Relaxed point defects in Ca4P2O9 (P21)

Each is one defect in a periodic cell, named by the atoms that it adds and removes. Nearby atoms may have rearranged, and its site needn't be the most stable one. Unless it was free, the lattice is the bulk crystal's, which may come from another functional.

In in place of one Ca atom (Ca31InO72P16, charge -1), loosely relaxed in r2SCAN:
120
Lattice="6.8549 0 9.4341 7.1427 0 -9.4276 0 11.9442 0" pbc="T T T"
Ca 6.894 3.261 -8.437
O 7.624 6.535 -6.968
O 6.804 9.494 -6.658
P 8.729 5.635 -6.437
Ca 7.176 11.912 -6.037
O 6.404 2.31 -5.938
P 5.05 3.051 -5.893
Ca 8.644 2.83 -5.002
O 8.552 5.222 -4.968
O 5.412 6.652 -4.827
O 9.444 9.727 -4.849
O 8.657 0.715 -4.684
O 4.819 3.735 -4.554
Ca 5.46 8.749 -4.415
O 5.692 11.121 -4.448
Ca 3.641 5.745 -3.879
Ca 10.648 5.691 -3.841
O 7.75 8.245 -3.678
P 9.105 8.973 -3.568
Ca 6.944 5.988 -3.451
O 10.276 7.986 -3.268
O 11.174 0.56 -3.232
O 3.221 7.99 -3.19
O 3.904 0.227 -3.148
P 5.271 11.52 -3.023
O 9.859 3.423 -2.897
O 7.398 3.609 -2.772
O 2.778 3.001 -2.708
In 8.773 0.615 -2.45
Ca 12.133 2.74 -2.393
Ca 5.184 2.782 -2.359
O 6.168 0.595 -2.34
O 9.036 9.902 -2.337
O 1.995 9.982 -2.346
O 5.248 10.226 -2.173
P 8.708 3.994 -2.062
O 1.923 5.348 -2.136
O 8.831 5.548 -2.101
O 12.17 10.415 -2.073
P 1.678 3.818 -2.021
O 5.018 5.126 -2.016
O 12.037 5.116 -1.993
O 5.894 7.362 -1.508
O 12.861 7.371 -1.507
Ca 3.724 8.701 -0.969
Ca 10.703 8.731 -0.973
Ca 7.246 9.255 -0.96
P 5.364 6.065 -0.849
P 12.355 6.07 -0.835
O 8.747 3.616 -0.574
O 1.631 3.502 -0.517
O 12.151 2.28 -0.159
Ca 5.332 0.119 -0.08
Ca 12.285 0.072 -0.095
O 5.139 2.318 -0.128
O 0.615 11.404 -0.076
O 2.928 0.411 -0.01
O 4.124 6.416 -0.003
O 11.12 6.412 0.018
O 6.43 5.459 0.069
O 13.437 5.481 0.078
Ca 1.755 6.074 0.12
O 7.588 11.321 0.109
Ca 8.752 6.091 0.159
O 1.829 8.266 0.165
O 8.848 8.28 0.208
O 10.02 0.245 0.261
O 5.351 9.496 0.516
O 12.387 9.465 0.542
P 1.687 0.065 0.839
Ca 10.243 2.644 0.949
P 8.69 0.007 0.963
Ca 3.254 2.727 1
Ca 6.8 3.252 0.977
O 1.144 1.371 1.475
O 8.175 1.373 1.502
P 5.314 9.781 2.026
P 12.341 9.784 2.045
O 2.012 11.081 2.016
O 1.653 4.331 2.151
O 8.681 4.317 2.151
O 8.924 11.061 2.201
O 5.037 11.302 2.178
O 12.067 11.303 2.174
O 4.961 4.076 2.337
O 11.916 4.056 2.357
Ca 5.143 6.429 2.401
Ca 12.129 6.431 2.403
Ca 1.854 8.718 2.404
Ca 8.84 8.704 2.436
O 7.499 6.504 2.486
O 4.241 8.917 2.697
O 11.267 8.933 2.73
O 2.877 6.434 2.845
O 6.623 9.46 2.753
O 9.883 6.412 2.939
P 8.596 5.595 3.021
O 3.747 2.132 3.275
O 10.722 2.078 3.267
O 6.294 2.284 3.412
Ca 7.019 11.886 3.418
P 4.967 3.067 3.519
Ca 10.325 11.739 3.95
Ca 3.361 11.782 3.939
Ca 8.52 2.76 4.391
O 8.399 5.147 4.481
O 5.283 6.62 4.604
O 9.251 9.664 4.597
O 8.468 0.685 4.832
O 4.838 3.757 4.861
Ca 5.244 8.71 5.012
O 5.59 11.033 5.01
O 7.561 8.239 5.865
P 8.916 8.973 5.909
Ca 6.789 5.904 5.988
P 5.255 11.613 6.394
O 7.226 3.501 6.674
Ca 8.644 0.423 7.035
O 6.321 0.563 7.02
Ca 7.068 9.223 8.448

In in place of one Ca atom (Ca31InO72P16, atomic moments summing to 0.7 μB), relaxed in r2SCAN:
120
Lattice="6.8549 0 9.4341 7.1427 0 -9.4276 0 11.9442 0" pbc="T T T"
Ca 6.901 3.268 -8.431
O 7.627 6.53 -6.945
O 6.809 9.52 -6.661
P 8.737 5.628 -6.423
Ca 7.16 11.907 -6.044
O 6.409 2.295 -5.903
P 5.054 3.041 -5.885
Ca 8.639 2.831 -4.983
O 8.57 5.213 -4.951
O 9.394 9.738 -4.868
O 5.422 6.648 -4.814
O 8.656 0.666 -4.588
O 4.805 3.73 -4.553
O 5.642 11.12 -4.469
Ca 5.408 8.745 -4.415
Ca 3.64 5.739 -3.871
Ca 10.643 5.714 -3.822
O 7.714 8.312 -3.579
P 9.071 9.036 -3.559
Ca 6.949 5.978 -3.435
O 3.235 8.012 -3.208
O 10.232 8.064 -3.211
O 11.07 0.483 -3.081
O 4.05 0.406 -3.024
P 5.353 11.557 -3.024
O 9.838 3.296 -2.862
O 7.389 3.563 -2.798
O 2.761 3.005 -2.714
In 8.8 0.398 -2.519
Ca 1.818 0.442 -2.395
O 6.409 0.547 -2.428
Ca 5.168 2.743 -2.383
Ca 12.137 2.75 -2.381
O 2.032 10.014 -2.356
O 9.011 10.067 -2.379
O 5.265 10.281 -2.155
P 8.691 3.921 -2.06
O 1.918 5.355 -2.128
O 8.849 5.472 -2.101
O 12.228 10.353 -2.113
P 1.669 3.825 -2.018
O 5.021 5.101 -2.011
O 12.026 5.113 -1.986
O 5.879 7.345 -1.509
O 12.861 7.366 -1.505
Ca 3.733 8.688 -0.969
Ca 7.221 9.233 -0.978
Ca 10.729 8.721 -0.947
P 5.355 6.045 -0.846
P 12.352 6.067 -0.829
O 8.693 3.535 -0.575
O 1.626 3.5 -0.515
Ca 5.294 0.091 -0.11
Ca 12.274 0.078 -0.104
O 5.149 2.288 -0.15
O 12.152 2.28 -0.148
O 0.599 11.429 -0.07
O 2.911 0.428 0.003
O 4.115 6.399 -0.001
O 11.114 6.417 0.02
O 7.571 11.349 0.034
O 9.966 0.285 0.1
O 6.425 5.451 0.075
O 13.431 5.48 0.086
Ca 1.753 6.068 0.13
Ca 8.742 6.073 0.15
O 1.837 8.266 0.155
O 8.843 8.274 0.168
O 5.363 9.474 0.526
O 12.399 9.476 0.535
P 1.674 0.076 0.85
P 8.682 0.02 0.893
Ca 3.266 2.733 0.99
Ca 10.246 2.676 0.963
Ca 6.791 3.245 0.979
O 1.14 1.372 1.517
O 8.177 1.363 1.49
P 5.329 9.789 2.03
P 12.345 9.794 2.037
O 2.003 11.085 2.023
O 8.684 4.333 2.139
O 8.971 11.063 2.11
O 5.054 11.316 2.149
O 1.657 4.322 2.17
O 12.063 11.317 2.158
O 4.945 4.048 2.34
O 11.934 4.044 2.365
Ca 5.142 6.413 2.412
Ca 12.132 6.417 2.41
Ca 1.856 8.708 2.388
Ca 8.851 8.706 2.412
O 7.496 6.519 2.491
O 4.253 8.949 2.723
O 11.273 8.941 2.721
O 6.643 9.495 2.762
O 2.881 6.435 2.851
O 9.883 6.426 2.938
P 8.597 5.607 3.018
O 3.734 2.105 3.293
O 10.73 2.068 3.26
Ca 7.039 11.893 3.417
O 6.284 2.276 3.452
P 4.952 3.054 3.534
Ca 10.338 11.743 3.931
Ca 3.388 11.755 3.879
Ca 8.522 2.766 4.412
O 8.401 5.149 4.475
O 5.268 6.64 4.628
O 9.253 9.684 4.581
O 8.507 0.672 4.838
O 4.792 3.761 4.866
Ca 5.278 8.733 5.021
O 5.487 11.103 4.97
O 7.57 8.274 5.88
P 8.93 9 5.901
Ca 6.8 5.92 5.993
P 5.219 11.597 6.403
O 7.215 3.513 6.679
O 6.289 0.57 6.981
Ca 7.083 9.233 8.433

In in place of one Ca atom (Ca31InO72P16, charge +1), relaxed in HSE06:
120
Lattice="6.8549 0 9.4341 7.1427 0 -9.4276 0 11.9442 0" pbc="T T T"
Ca 6.874 3.257 -8.441
O 8.225 1.378 -7.884
Ca 5.308 6.401 -6.988
O 7.67 6.533 -6.968
O 6.809 9.53 -6.668
P 8.751 5.624 -6.407
Ca 7.187 11.921 -5.994
P 5.057 3.033 -5.87
O 6.418 2.311 -5.825
Ca 8.679 2.81 -5.018
O 8.531 5.176 -4.953
O 9.285 9.758 -4.875
O 5.483 6.669 -4.789
O 8.745 0.672 -4.555
O 4.713 3.711 -4.556
O 5.597 11.216 -4.45
Ca 5.466 8.774 -4.413
Ca 3.662 5.795 -3.893
Ca 10.657 5.822 -3.901
O 7.727 8.336 -3.462
P 9.062 9.087 -3.539
Ca 6.978 5.966 -3.397
O 3.266 8.071 -3.267
O 10.244 8.139 -3.225
P 5.532 11.594 -2.964
O 11.118 0.477 -2.911
O 4.31 0.526 -2.704
O 2.7 2.959 -2.687
O 7.299 3.562 -2.746
O 9.61 2.76 -2.6
In 8.963 0.4 -2.54
O 6.736 0.468 -2.468
Ca 1.924 0.459 -2.448
Ca 12.129 2.761 -2.356
O 2.087 10.054 -2.385
O 9.043 10.145 -2.378
Ca 5.115 2.796 -2.343
O 9.012 5.243 -2.172
O 5.402 10.287 -2.162
O 1.938 5.341 -2.128
O 12.316 10.336 -2.137
P 1.636 3.827 -2.01
P 8.608 3.761 -1.988
O 4.98 5.122 -1.998
O 11.994 5.112 -2.012
O 5.856 7.342 -1.481
O 12.861 7.345 -1.494
Ca 3.734 8.673 -0.984
Ca 10.757 8.673 -0.95
Ca 7.206 9.223 -0.964
P 5.324 6.047 -0.827
P 12.333 6.043 -0.843
O 1.58 3.509 -0.512
O 8.543 3.536 -0.478
O 9.609 0.376 -0.395
Ca 5.149 0.123 -0.123
Ca 12.235 0.087 -0.13
O 5.128 2.307 -0.125
O 12.082 2.262 -0.124
O 0.533 11.44 -0.051
O 2.82 0.477 -0.015
O 4.094 6.387 0.027
O 11.101 6.386 0.009
O 6.4 5.447 0.076
O 13.405 5.442 0.064
Ca 1.718 6.076 0.116
Ca 8.728 6.055 0.097
O 8.855 8.244 0.119
O 1.85 8.264 0.14
O 7.364 11.344 0.079
O 12.383 9.477 0.533
O 5.308 9.445 0.551
P 8.564 0.055 0.727
P 1.607 0.101 0.847
Ca 3.237 2.752 0.977
Ca 10.222 2.777 0.998
Ca 6.732 3.262 1.025
O 8.168 1.369 1.435
O 9.158 11.108 1.82
P 5.34 9.834 2.029
P 12.36 9.823 2.024
O 1.981 11.098 1.995
O 5.071 11.359 2.119
O 12.121 11.355 2.112
O 1.691 4.34 2.164
O 8.701 4.349 2.161
Ca 8.873 8.727 2.344
O 4.927 4.043 2.407
O 11.967 4.044 2.391
Ca 5.159 6.396 2.43
Ca 1.863 8.719 2.366
O 7.525 6.536 2.464
O 11.268 9.032 2.742
O 6.679 9.571 2.724
O 4.276 9.049 2.802
P 8.615 5.633 3.019
O 2.901 6.433 2.969
O 9.906 6.442 2.953
O 3.727 2.033 3.209
O 10.767 2.049 3.207
Ca 7.048 0.007 3.424
O 6.237 2.308 3.598
P 4.872 3.022 3.567
Ca 3.388 11.696 3.798
Ca 10.37 11.716 3.783
Ca 8.571 2.799 4.454
O 8.403 5.186 4.474
O 9.194 9.721 4.536
O 5.329 6.663 4.629
O 8.62 0.68 4.779
O 4.508 3.683 4.889
Ca 5.373 8.765 5.002
O 5.449 11.164 4.96
O 7.596 8.309 5.913
P 8.949 9.045 5.872
Ca 6.84 5.97 6.018
P 5.273 11.6 6.419
O 7.182 3.561 6.677
O 6.361 0.572 6.94
Ca 7.107 9.243 8.429

In in place of one Ca atom (Ca31InO72P16, atomic moments summing to 0.8 μB), relaxed in HSE06:
120
Lattice="6.8549 0 9.4341 7.1427 0 -9.4276 0 11.9442 0" pbc="T T T"
Ca 6.898 3.266 -8.444
O 7.622 6.521 -6.941
O 6.806 9.521 -6.676
P 8.734 5.624 -6.429
Ca 7.158 11.911 -6.033
O 6.407 2.287 -5.886
P 5.058 3.032 -5.879
Ca 8.637 2.829 -4.977
O 8.577 5.209 -4.958
O 9.384 9.725 -4.873
O 5.416 6.65 -4.806
O 8.663 0.675 -4.605
O 4.804 3.722 -4.553
O 5.626 11.119 -4.462
Ca 5.41 8.744 -4.426
Ca 3.646 5.741 -3.864
Ca 10.646 5.712 -3.817
O 7.714 8.304 -3.588
P 9.064 9.028 -3.565
Ca 6.955 5.984 -3.443
O 3.226 8.009 -3.203
O 10.223 8.065 -3.212
O 11.076 0.484 -3.068
O 4.054 0.405 -3.005
P 5.351 11.555 -3.017
O 9.837 3.304 -2.857
O 7.395 3.561 -2.784
O 2.757 3.02 -2.709
In 8.797 0.384 -2.546
O 6.411 0.541 -2.433
Ca 5.165 2.75 -2.373
Ca 12.142 2.759 -2.374
O 2.023 10.003 -2.363
O 8.996 10.058 -2.391
P 8.694 3.925 -2.055
O 1.911 5.358 -2.125
O 8.845 5.47 -2.099
O 5.269 10.284 -2.15
O 12.23 10.359 -2.112
P 1.668 3.832 -2.011
O 5.026 5.107 -2.006
O 12.032 5.122 -1.983
O 5.883 7.345 -1.497
O 12.867 7.368 -1.495
Ca 3.731 8.683 -0.967
Ca 7.227 9.236 -0.961
Ca 10.728 8.712 -0.949
P 5.36 6.047 -0.842
P 12.358 6.072 -0.827
O 8.707 3.54 -0.574
O 1.636 3.511 -0.512
Ca 5.296 0.103 -0.099
Ca 12.271 0.088 -0.099
O 5.153 2.287 -0.15
O 12.146 2.279 -0.149
O 0.6 11.431 -0.068
O 2.905 0.429 0.002
O 4.121 6.392 -0.002
O 11.122 6.415 0.019
O 7.576 11.361 0.041
O 9.96 0.297 0.11
O 6.426 5.447 0.072
O 13.431 5.478 0.084
Ca 1.753 6.076 0.124
Ca 8.744 6.084 0.142
O 1.842 8.26 0.15
O 8.85 8.274 0.167
O 5.358 9.483 0.526
O 12.39 9.488 0.531
P 1.67 0.084 0.845
P 8.678 0.035 0.898
Ca 3.274 2.729 0.985
Ca 10.252 2.675 0.964
Ca 6.789 3.247 0.967
O 1.137 1.377 1.504
O 8.174 1.378 1.482
P 5.33 9.795 2.026
P 12.345 9.8 2.03
O 2 11.094 2.015
O 8.675 4.332 2.139
O 8.959 11.083 2.116
O 5.062 11.318 2.148
O 1.65 4.321 2.17
O 12.07 11.319 2.155
O 4.956 4.033 2.344
O 11.946 4.032 2.374
Ca 5.136 6.39 2.432
Ca 12.129 6.398 2.429
Ca 1.855 8.713 2.373
Ca 8.851 8.714 2.403
O 7.489 6.51 2.495
O 4.254 8.962 2.719
O 11.276 8.952 2.714
O 2.872 6.429 2.837
O 6.64 9.494 2.752
O 9.874 6.42 2.921
P 8.593 5.603 3.012
O 3.743 2.099 3.287
O 10.737 2.066 3.26
Ca 7.038 11.898 3.43
O 6.284 2.267 3.464
P 4.956 3.04 3.534
Ca 10.332 11.748 3.927
Ca 3.379 11.753 3.871
Ca 8.518 2.767 4.427
O 8.406 5.148 4.469
O 5.26 6.638 4.636
O 9.253 9.675 4.583
O 8.516 0.679 4.833
O 4.795 3.747 4.861
Ca 5.287 8.73 5.009
O 5.479 11.103 4.976
O 7.572 8.267 5.869
P 8.927 8.992 5.898
Ca 6.803 5.923 5.981
P 5.219 11.597 6.406
O 7.217 3.514 6.693
Ca 8.674 0.424 7.019
O 6.294 0.564 6.973
Ca 7.088 9.232 8.447

In in place of one Ca atom (Ca31InO72P16, charge -1), relaxed in HSE06:
120
Lattice="6.8549 0 9.4341 7.1427 0 -9.4276 0 11.9442 0" pbc="T T T"
Ca 6.895 3.262 -8.449
O 7.618 6.524 -6.956
O 6.806 9.488 -6.672
P 8.728 5.627 -6.441
Ca 7.167 11.918 -6.025
O 6.406 2.304 -5.923
P 5.057 3.044 -5.89
Ca 8.642 2.83 -4.993
O 8.565 5.216 -4.973
O 9.447 9.707 -4.855
O 5.408 6.659 -4.816
O 8.656 0.719 -4.682
O 4.823 3.731 -4.557
Ca 5.465 8.756 -4.428
O 5.674 11.12 -4.45
Ca 3.644 5.746 -3.87
Ca 10.648 5.691 -3.832
O 7.756 8.236 -3.692
P 9.102 8.967 -3.571
Ca 6.957 5.992 -3.462
O 10.27 7.986 -3.263
O 11.179 0.556 -3.228
O 3.206 7.984 -3.184
O 3.903 0.232 -3.134
P 5.266 11.522 -3.024
O 9.859 3.431 -2.891
O 7.402 3.619 -2.76
O 2.777 3.02 -2.703
O 6.168 0.595 -2.355
In 8.776 0.632 -2.434
Ca 12.136 2.742 -2.395
Ca 5.18 2.786 -2.352
O 1.981 9.967 -2.352
O 9.024 9.896 -2.348
O 5.253 10.232 -2.178
P 8.711 3.999 -2.057
O 1.912 5.353 -2.127
O 8.832 5.548 -2.099
O 12.172 10.418 -2.076
P 1.677 3.825 -2.014
O 5.028 5.136 -2.014
O 12.046 5.128 -1.99
O 5.906 7.364 -1.501
O 12.868 7.374 -1.496
Ca 3.723 8.705 -0.97
Ca 10.7 8.739 -0.974
Ca 7.252 9.271 -0.949
P 5.371 6.071 -0.85
P 12.361 6.076 -0.832
O 8.757 3.628 -0.572
O 1.637 3.511 -0.513
O 12.153 2.273 -0.162
Ca 5.331 0.123 -0.083
Ca 12.276 0.07 -0.094
O 5.147 2.315 -0.126
O 0.608 11.405 -0.06
O 2.918 0.405 -0.002
O 4.132 6.423 -0.012
O 11.126 6.416 0.014
O 6.43 5.462 0.066
O 13.437 5.485 0.078
Ca 1.76 6.075 0.12
O 7.587 11.334 0.121
Ca 8.754 6.094 0.156
O 1.83 8.256 0.159
O 8.852 8.276 0.197
O 10.02 0.259 0.276
O 5.347 9.505 0.51
O 12.383 9.467 0.541
P 1.681 0.067 0.845
Ca 10.249 2.643 0.946
P 8.69 0.021 0.965
Ca 3.262 2.722 0.992
Ca 6.801 3.261 0.972
O 1.143 1.373 1.472
O 8.173 1.383 1.496
P 5.314 9.779 2.018
P 12.344 9.785 2.04
O 2.005 11.088 2.022
O 1.645 4.325 2.156
O 8.674 4.317 2.155
O 8.917 11.077 2.204
O 5.039 11.295 2.177
O 12.08 11.3 2.171
O 4.962 4.061 2.34
O 11.932 4.047 2.364
Ca 5.139 6.404 2.413
Ca 12.123 6.411 2.42
Ca 1.86 8.72 2.387
Ca 8.843 8.716 2.422
O 7.493 6.5 2.491
O 4.244 8.915 2.684
O 11.274 8.937 2.724
O 6.622 9.453 2.734
O 2.868 6.428 2.826
O 9.875 6.41 2.918
P 8.593 5.594 3.015
O 3.748 2.127 3.271
O 10.735 2.076 3.264
O 6.286 2.274 3.426
Ca 7.015 11.888 3.431
P 4.966 3.056 3.52
Ca 3.358 11.781 3.939
Ca 10.316 11.744 3.955
Ca 8.514 2.763 4.402
O 8.409 5.151 4.474
O 5.27 6.612 4.613
O 9.246 9.652 4.598
O 8.473 0.693 4.825
O 4.829 3.749 4.856
Ca 5.248 8.705 4.991
O 5.582 11.025 5.01
O 7.558 8.231 5.855
P 8.908 8.964 5.905
Ca 6.798 5.907 5.976
P 5.255 11.609 6.392
O 7.227 3.503 6.693
Ca 8.64 0.4 7.016
O 6.325 0.552 7.011
Ca 7.071 9.231 8.461

S in place of one P atom (Ca32O72P15S, charge -1), relaxed in r2SCAN:
120
Lattice="6.8549 0 9.4341 7.1427 0 -9.4276 0 11.9442 0" pbc="T T T"
Ca 6.918 3.231 -8.418
Ca 5.294 6.384 -6.951
O 7.614 6.495 -6.935
O 6.788 9.474 -6.794
P 8.758 5.635 -6.425
Ca 7.253 11.811 -5.952
O 6.414 2.27 -5.899
P 5.053 2.989 -5.892
Ca 8.714 2.865 -5.125
O 9.064 10.045 -4.951
O 8.662 5.261 -4.94
O 5.506 6.577 -4.736
O 8.704 0.813 -4.59
O 4.733 3.646 -4.559
O 5.618 11.079 -4.451
Ca 5.432 8.686 -4.435
Ca 3.698 5.728 -3.855
O 7.696 8.297 -3.866
O 10.305 8.301 -3.697
P 8.992 9.103 -3.75
Ca 10.562 5.813 -3.617
Ca 7.201 6.073 -3.268
O 3.254 8.026 -3.215
O 4.068 0.419 -2.999
P 5.366 11.559 -3.011
O 11.059 0.438 -2.893
O 9.779 3.4 -2.808
O 2.753 2.983 -2.695
O 7.396 3.63 -2.67
O 6.44 0.555 -2.469
Ca 8.785 0.218 -2.431
Ca 5.128 2.732 -2.384
Ca 12.16 2.731 -2.365
O 8.924 9.882 -2.399
O 2.026 10.001 -2.33
O 12.327 10.297 -2.184
O 1.937 5.344 -2.111
O 5.283 10.313 -2.096
S 8.583 2.99 -1.973
P 1.675 3.821 -1.994
O 4.996 5.067 -1.967
O 9.087 6.497 -2.044
O 12.038 5.035 -1.912
O 5.838 7.343 -1.517
O 12.817 7.298 -1.472
Ca 10.527 8.4 -1.168
Ca 3.725 8.69 -0.958
Ca 7.241 9.134 -0.914
P 5.343 6.038 -0.834
P 12.382 5.987 -0.76
O 8.727 3.655 -0.597
O 1.651 3.493 -0.493
Ca 12.203 0.039 -0.131
Ca 5.283 0.087 -0.128
O 2.893 0.431 -0.056
O 5.183 2.293 -0.143
O 12.147 2.26 -0.136
O 7.577 11.385 -0.081
O 0.564 11.455 -0.083
O 9.878 0.402 -0.016
Ca 8.778 6.066 0.026
O 4.117 6.406 0.022
O 13.526 5.422 0.085
O 6.429 5.469 0.082
Ca 1.792 6.068 0.164
O 11.194 6.291 0.165
O 1.822 8.265 0.151
O 8.851 8.318 0.301
O 12.245 9.477 0.479
O 5.353 9.439 0.573
P 1.666 0.084 0.816
P 8.642 0.064 0.833
Ca 3.286 2.724 0.982
Ca 10.275 2.735 0.988
Ca 6.777 3.303 1.023
O 8.11 1.389 1.441
O 1.184 1.384 1.511
P 12.295 9.789 1.982
O 2.024 11.075 1.961
O 8.954 11.104 2.035
P 5.31 9.819 2.061
O 12.07 11.322 2.14
O 5.088 11.357 2.118
O 1.66 4.29 2.214
O 8.714 4.327 2.164
O 11.933 4.016 2.376
O 4.965 4.077 2.377
Ca 1.832 8.714 2.384
Ca 5.15 6.418 2.465
O 7.506 6.506 2.541
Ca 8.852 8.689 2.451
O 2.869 6.449 2.702
O 11.247 8.979 2.761
O 4.201 9.057 2.79
O 6.614 9.505 2.811
O 9.903 6.417 3.035
P 8.613 5.6 3.052
O 10.742 2.007 3.208
O 3.781 2.098 3.243
Ca 7.036 11.934 3.417
O 6.318 2.318 3.481
P 4.966 3.063 3.556
Ca 10.357 11.692 3.891
Ca 3.35 11.801 3.856
Ca 8.605 2.768 4.426
O 8.399 5.12 4.505
O 9.2 9.696 4.602
O 5.262 6.629 4.665
O 8.545 0.665 4.812
O 4.737 3.716 4.901
O 5.41 11.189 4.931
Ca 5.364 8.757 4.988
O 7.581 8.243 5.923
P 8.927 8.994 5.923
Ca 6.781 5.89 6.016
P 5.224 11.592 6.406
O 7.216 3.505 6.716
O 6.315 0.576 6.933
Ca 8.677 0.424 7.023
Ca 7.019 9.204 8.455

S in place of one P atom (Ca32O72P15S, atomic moments summing to 0.7 μB), loosely relaxed in r2SCAN:
120
Lattice="6.8549 0 9.4341 7.1427 0 -9.4276 0 11.9442 0" pbc="T T T"
Ca 6.921 3.259 -8.423
O 7.658 6.509 -6.979
O 6.794 9.513 -6.683
P 8.753 5.611 -6.414
Ca 7.19 11.908 -6.02
O 6.445 2.314 -5.929
P 5.093 3.059 -5.886
Ca 8.766 2.762 -5.043
O 8.524 5.149 -4.964
O 9.31 9.743 -4.888
O 5.43 6.664 -4.826
O 8.69 0.675 -4.637
O 4.863 3.744 -4.546
O 5.609 11.144 -4.467
Ca 5.44 8.758 -4.423
Ca 3.66 5.758 -3.871
Ca 10.612 5.825 -3.875
O 7.719 8.285 -3.559
P 9.067 9.032 -3.567
Ca 6.948 5.97 -3.424
O 10.271 8.085 -3.293
O 3.265 8.045 -3.225
O 11.09 0.403 -2.99
O 4.088 0.48 -2.981
P 5.387 11.62 -3.02
O 2.746 3.025 -2.75
O 7.504 3.659 -2.703
O 6.469 0.61 -2.486
O 9.654 2.616 -2.478
Ca 8.831 0.402 -2.412
Ca 1.841 0.451 -2.411
Ca 12.133 2.706 -2.382
Ca 5.166 2.754 -2.39
O 2.057 10.031 -2.354
O 9.037 10.011 -2.362
O 12.318 10.285 -2.15
S 8.865 3.931 -2.076
O 1.924 5.362 -2.126
O 8.817 5.668 -2.071
O 5.307 10.362 -2.118
P 1.655 3.835 -2.039
O 5.026 5.102 -1.994
O 11.944 5.083 -2.001
O 12.856 7.32 -1.531
O 5.843 7.365 -1.495
Ca 3.735 8.705 -0.964
Ca 10.733 8.69 -0.996
Ca 7.235 9.235 -0.992
P 12.322 6.031 -0.848
P 5.328 6.063 -0.831
O 8.757 3.763 -0.553
O 1.611 3.48 -0.546
O 5.169 2.309 -0.163
Ca 5.272 0.102 -0.115
Ca 12.261 0.084 -0.123
O 12.174 2.281 -0.144
O 0.585 11.428 -0.079
O 7.582 11.447 -0.074
O 2.901 0.424 -0.03
O 9.905 0.421 0.009
O 13.417 5.43 0.04
O 4.076 6.4 0.002
O 11.116 6.412 0.031
O 6.387 5.492 0.119
Ca 1.72 6.069 0.119
Ca 8.722 6.129 0.166
O 1.84 8.266 0.156
O 8.862 8.325 0.182
O 5.385 9.466 0.536
O 12.371 9.479 0.516
P 1.67 0.071 0.832
P 8.654 0.104 0.844
Ca 3.26 2.723 0.944
Ca 10.285 2.743 0.969
Ca 6.763 3.313 0.981
O 1.15 1.371 1.497
O 8.134 1.433 1.459
P 5.345 9.804 2.035
P 12.332 9.804 2.018
O 2.01 11.068 1.99
O 8.957 11.13 2.039
O 1.729 4.34 2.132
O 5.081 11.332 2.131
O 12.061 11.33 2.134
O 8.661 4.33 2.175
O 4.943 4.044 2.392
O 11.955 4.068 2.366
Ca 5.143 6.412 2.411
Ca 12.145 6.435 2.405
Ca 1.851 8.71 2.389
Ca 8.859 8.737 2.404
O 7.506 6.542 2.494
O 4.259 8.983 2.741
O 11.255 8.972 2.719
O 6.656 9.512 2.776
O 9.892 6.424 2.932
P 8.596 5.623 3.031
O 2.893 6.443 2.975
O 3.73 2.019 3.168
O 10.758 2.095 3.261
Ca 7.032 11.93 3.424
O 6.221 2.316 3.64
P 4.855 3.023 3.558
Ca 3.355 11.707 3.885
Ca 10.35 11.764 3.898
Ca 8.517 2.792 4.419
O 8.408 5.186 4.495
O 5.315 6.622 4.622
O 9.243 9.716 4.574
O 8.534 0.689 4.815
O 4.427 3.675 4.874
Ca 5.335 8.736 5.012
O 5.49 11.109 4.951
O 7.596 8.285 5.894
P 8.951 9.026 5.897
Ca 6.82 5.959 6.032
P 5.252 11.561 6.403
O 7.195 3.549 6.65
O 6.323 0.548 6.964
Ca 7.084 9.224 8.427
